Monoclinic Pb4AtI7 from first principles

This crystal was built from PbAt2 (P63mc; itself a constructed crystal) by replacing 87.5% of the At by I in an ordered pattern.

Our DFT code relaxed the cell in r2SCAN+rVV10, with our DFT code's soft PAW datasets, plane waves to 620 eV, Gaussian smearing of 0.02 eV. That geometry also served for the hybrid HSE06 (our DFT code). A copy was also relaxed with rVV10 (our DFT code).

Computing times, on virtual CPUs of a shared AMD EPYC server
Method | k-points | One run
r2SCAN+rVV10 (our DFT code) | 5×5×5 | 2.5 min on 8 CPUs
rVV10 (our DFT code) | 5×5×5 | 2.2 min on 6 CPUs
HSE06 (our DFT code) | 3×3×3 | 2.4 min on 8 CPUs
DD-r2SCANH (our DFT code) | 3×3×3 | 94 s on 8 CPUs
One run is the wall time to compute the 12-atom cell from scratch, at fixed geometry with those k-points, plus any analysis of its bands, orbitals and charges, which differs between methods. One run of DD-r2SCANH (our DFT code) leaves out the run for its permittivity.

Spin-orbit coupling is left out of the properties listed below, though the crystal holds I and Pb. The formation energy's elemental references include the I2 molecule. Spin-orbit coupling splits the 6p bands of At by 2 eV or more, so the gaps, masses and densities of states of a method without it are rough.

Monoclinic, Cm (No. 8), with a = 29.466 Å, b = 4.568 Å, c = 7.903 Å, β = 105.6°
Pb 2a (0.0008, 0, 0.667), 2a (0.5001, 0, 0.167), 2a (0.7492, 0, 0.083), 2a (0.2488, 0, 0.582)
I 2a (0.0663, 0, 0.067), 2a (0.5667, 0, 0.566), 2a (0.3155, 0, 0.316), 2a (0.1829, 0, 0.850), 2a (0.6826, 0, 0.348), 2a (0.9339, 0, 0.269), 2a (0.4343, 0, 0.767)
At 2a (0.8189, 0, 0.818)

At 0 K, r2SCAN+rVV10 finds no imaginary vibration at the zone centre.

Method | Band gap (eV) | Formation energy (eV/atom) | Volume per atom (Å³) | Bulk modulus (GPa)
r2SCAN+rVV10 | 2.49 | −0.987 | 42.70 | n/a
HSE06 | 2.82 | n/a | n/a | n/a
rVV10 | 1.88 | −0.955 | 43.11 | 17

In r2SCAN+rVV10 the gap is direct in this ordered cell; the valence edge is mainly I p; the conduction edge is mainly Pb p. BEEF-vdW in the program VASP disagrees on the volume per atom, giving 48.51 Å³.